Relaxed crystal structures

Ca(SH)I (P63mc), relaxed in r2SCAN+rVV10:
{"group": "P6_3mc", "cell": {"a": 4.447, "c": 12.596}, "sites": [["Ca", "2b", "1/3", "2/3", 0], ["H", "2a", 0, 0, 0.1945], ["S", "2a", 0, 0, 0.088], ["I", "2b", "1/3", "2/3", 0.3472]]}

Ca(SeH)I (P63mc), relaxed in r2SCAN+rVV10:
{"group": "P6_3mc", "cell": {"a": 4.538, "c": 13.078}, "sites": [["Ca", "2b", "1/3", "2/3", 0], ["H", "2a", 0, 0, 0.2077], ["Se", "2a", 0, 0, 0.0958], ["I", "2b", "1/3", "2/3", 0.3583]]}

Sr(SH)Br (P63mc), relaxed in r2SCAN+rVV10:
{"group": "P6_3mc", "cell": {"a": 4.867, "c": 10.1}, "sites": [["Sr", "2b", "1/3", "2/3", 0], ["H", "2a", 0, 0, 0.2164], ["S", "2a", 0, 0, 0.084], ["Br", "2b", "1/3", "2/3", 0.3325]]}

Ca(SH)Br (P63mc), no spin, relaxed in r2SCAN+rVV10:
{"group": "P6_3mc", "cell": {"a": 4.301, "c": 12.142}, "sites": [["Ca", "2b", "1/3", "2/3", 0], ["H", "2a", 0, 0, 0.2122], ["S", "2a", 0, 0, 0.102], ["Br", "2b", "1/3", "2/3", 0.3649]]}

Mg(SH)I (P63mc), relaxed in r2SCAN+rVV10:
{"group": "P6_3mc", "cell": {"a": 4.049, "c": 12.778}, "sites": [["Mg", "2b", "1/3", "2/3", 0], ["H", "2a", 0, 0, 0.1876], ["S", "2a", 0, 0, 0.0823], ["I", "2b", "1/3", "2/3", 0.3551]]}

Mg(SH)I (Pmn21), no spin, relaxed in r2SCAN+rVV10:
{"group": "Pmn2_1", "cell": {"a": 4.018, "b": 6.817, "c": 6.331}, "sites": [["Mg", "2a", 0, 0.201, 0], ["H", "2a", 0, 0.7707, 0.1375], ["S", "2a", 0, 0.9216, 0.2765], ["I", "2a", 0, 0.5941, 0.7528]]}
